Relaxed crystal structures

Li2MgGeSe4 (I-4), relaxed in r2SCAN:
{"group": "I-4", "cell": {"a": 5.947, "c": 11.051}, "sites": [["Li", "2a", 0, 0, 0], ["Li", "2c", 0, 0.5, 0.25], ["Mg", "2b", 0, 0, 0.5], ["Ge", "2d", 0, 0.5, 0.75], ["Se", "8g", 0.2348, 0.2715, 0.6283]]}

LiMgGeSe3 (P-31m), relaxed in r2SCAN:
{"group": "P-31m", "cell": {"a": 6.604, "c": 6.959}, "sites": [["Mg", "2c", "1/3", "2/3", 0], ["Li", "2d", "1/3", "2/3", 0.5], ["Ge", "2e", 0, 0, 0.1717], ["Se", "6k", 0.3482, 0, 0.2498]]}

Li2MgGeSe4 (I-42m), relaxed in r2SCAN:
{"group": "I-42m", "cell": {"a": 5.733, "c": 11.69}, "sites": [["Mg", "2a", 0, 0, 0], ["Ge", "2b", 0, 0, 0.5], ["Li", "4d", 0, 0.5, 0.25], ["Se", "8i", 0.2673, 0.2673, 0.123]]}

LiTlMgGeSe4 (I-4), relaxed in r2SCAN:
{"group": "I-4", "cell": {"a": 6.935, "c": 8.732}, "sites": [["Li", "2a", 0, 0, 0], ["Tl", "2c", 0, 0.5, 0.25], ["Mg", "2b", 0, 0, 0.5], ["Ge", "2d", 0, 0.5, 0.75], ["Se", "8g", 0.1956, 0.2962, 0.5992]]}

Li2Mg3Ge2Se8 (P-4), relaxed in r2SCAN:
{"group": "P-4", "cell": {"a": 5.701, "c": 11.571}, "sites": [["Li", "1a", 0, 0, 0], ["Li", "1c", 0.5, 0.5, 0], ["Mg", "1b", 0, 0, 0.5], ["Mg", "2g", 0, 0.5, 0.2564], ["Ge", "2g", 0, 0.5, 0.7466], ["Se", "4h", 0.2653, 0.234, 0.1296], ["Se", "4h", 0.2877, 0.7508, 0.3806]]}

Li2Mg3Ge2Se8 (Pc), relaxed in r2SCAN:
{"group": "Pn", "cell": {"a": 8.03, "b": 14.278, "c": 6.622, "beta": 89.62}, "sites": [["Li", "2a", 0.245, 0.0845, 0], ["Li", "2a", 0.7526, 0.0841, -0.0028], ["Mg", "2a", 0.2615, 0.4162, 0.4975], ["Mg", "2a", -0.0059, 0.1817, 0.4958], ["Mg", "2a", 0.511, 0.3283, 0.9945], ["Ge", "2a", 0.0099, 0.3372, 0.0016], ["Ge", "2a", 0.4966, 0.168, 0.5004], ["Se", "2a", 0.001, 0.1811, 0.8862], ["Se", "2a", 0.5232, 0.3246, 0.3886], ["Se", "2a", 0.9877, 0.35, 0.3581], ["Se", "2a", 0.4986, 0.1611, 0.857], ["Se", "2a", 0.246, 0.4234, 0.8902], ["Se", "2a", 0.777, 0.4144, 0.8576], ["Se", "2a", 0.2581, 0.0878, 0.3827], ["Se", "2a", 0.7346, 0.0863, 0.3812]]}

Li4Mg4Ge3Se12 (Pc), relaxed in r2SCAN:
{"group": "Pn", "cell": {"a": 8.043, "b": 21.496, "c": 6.637, "beta": 89.76}, "sites": [["Li", "2a", 0.245, 0.2245, 0], ["Li", "2a", 0.7535, 0.2258, 0.9994], ["Li", "2a", 0.7429, 0.111, 0.4993], ["Li", "2a", 0.254, 0.1112, 0.4993], ["Mg", "2a", 0.2609, 0.4441, 0.4982], ["Mg", "2a", 0.9944, 0.2881, 0.495], ["Mg", "2a", 0.5106, 0.3864, 0.9946], ["Mg", "2a", 0.5002, 0.0492, 0.994], ["Ge", "2a", 0.01, 0.3923, 0.001], ["Ge", "2a", 0.4964, 0.2796, 0.5005], ["Ge", "2a", -0.0005, 0.0573, 0.0008], ["Se", "2a", 0.0016, 0.2887, 0.885], ["Se", "2a", 0.5223, 0.3835, 0.3883], ["Se", "2a", 0.9879, 0.4, 0.357], ["Se", "2a", 0.4983, 0.2754, 0.8566], ["Se", "2a", 0.2455, 0.4497, 0.8903], ["Se", "2a", 0.7767, 0.4434, 0.858], ["Se", "2a", 0.2586, 0.2258, 0.3834], ["Se", "2a", 0.7337, 0.225, 0.3823], ["Se", "2a", 0.499, 0.0462, 0.3838], ["Se", "2a", -0.001, 0.0617, 0.3563], ["Se", "2a", 0.763, 0.1117, 0.8825], ["Se", "2a", 0.2375, 0.1112, 0.8822]]}

NaLi3Mg2Ge2Se8 (P1), relaxed in HSEsol:
{"group": "P1", "cell": {"a": 8.033, "b": 7.387, "c": 6.668, "alpha": 89.61, "beta": 89.88, "gamma": 90.27}, "sites": [["Na", "1a", 0.245, 0.174, 0], ["Li", "1a", 0.7615, 0.1868, 0.0098], ["Li", "1a", 0.2701, 0.8407, 0.4935], ["Li", "1a", 0.7569, 0.8489, 0.5025], ["Mg", "1a", 0.0071, 0.3801, 0.4971], ["Mg", "1a", 0.5185, 0.6628, 0.997], ["Ge", "1a", 0.0057, 0.6869, 0.0001], ["Ge", "1a", 0.5143, 0.3503, 0.5086], ["Se", "1a", 0.9872, 0.3927, 0.8824], ["Se", "1a", 0.5154, 0.6489, 0.385], ["Se", "1a", 0.011, 0.7018, 0.352], ["Se", "1a", 0.523, 0.3462, 0.858], ["Se", "1a", 0.2493, 0.8202, 0.8725], ["Se", "1a", 0.7762, 0.8575, 0.8868], ["Se", "1a", 0.2723, 0.189, 0.419], ["Se", "1a", 0.7466, 0.189, 0.3891]]}

Li2Mg3Ge2Se8 (P21), relaxed in r2SCAN:
{"group": "P2_1", "cell": {"a": 8.01, "b": 6.629, "c": 14.466, "beta": 87.68}, "sites": [["Li", "2a", 0.2496, 0, 0.0842], ["Li", "2a", 0.739, 1, 0.0832], ["Mg", "2a", 0.2245, 0.4967, 0.4154], ["Mg", "2a", 0.9838, 0.4983, 0.1804], ["Mg", "2a", 0.4923, 0.9967, 0.3283], ["Ge", "2a", -0.0123, 0.0035, 0.3331], ["Ge", "2a", 0.4853, 0.5025, 0.1678], ["Se", "2a", -0.0125, 0.8881, 0.1783], ["Se", "2a", 0.4954, 0.3894, 0.3232], ["Se", "2a", 0.9614, 0.358, 0.3441], ["Se", "2a", 0.489, 0.8574, 0.1652], ["Se", "2a", 0.2185, 0.8898, 0.417], ["Se", "2a", 0.75, 0.8648, 0.4153], ["Se", "2a", 0.2514, 0.3843, 0.0878], ["Se", "2a", 0.7304, 0.3836, 0.0872]]}

Li2Mg3Ge2Se8 (P21/m), relaxed in r2SCAN:
{"group": "P2_1/m", "cell": {"a": 13.65, "b": 7.844, "c": 6.361, "beta": 89.39}, "sites": [["Li", "2a", 0, 0, 0], ["Li", "2e", 0.9077, 0.25, 0.843], ["Mg", "2d", 0.5, 0, 0.5], ["Mg", "2e", 0.2669, 0.25, 0.9967], ["Mg", "2e", 0.7629, 0.25, 0.4787], ["Ge", "2e", 0.0848, 0.25, 0.4084], ["Ge", "2e", 0.5857, 0.25, 0.0831], ["Se", "2e", 0.0877, 0.25, 0.7746], ["Se", "2e", 0.5919, 0.25, 0.7158], ["Se", "2e", 0.4291, 0.25, 0.2468], ["Se", "2e", 0.9284, 0.25, 0.2518], ["Se", "4f", 0.1766, 0.0202, 0.2556], ["Se", "4f", 0.6653, 0.0152, 0.2475]]}

LiAgMg3Ge2S8 (P-4), relaxed in r2SCAN:
{"group": "P-4", "cell": {"a": 5.441, "c": 11.247}, "sites": [["Ag", "1a", 0, 0, 0], ["Li", "1c", 0.5, 0.5, 0], ["Mg", "1b", 0, 0, 0.5], ["Mg", "2g", 0, 0.5, 0.257], ["Ge", "2g", 0, 0.5, 0.7437], ["S", "4h", 0.2774, 0.2411, 0.1374], ["S", "4h", 0.2797, 0.7595, 0.3767]]}
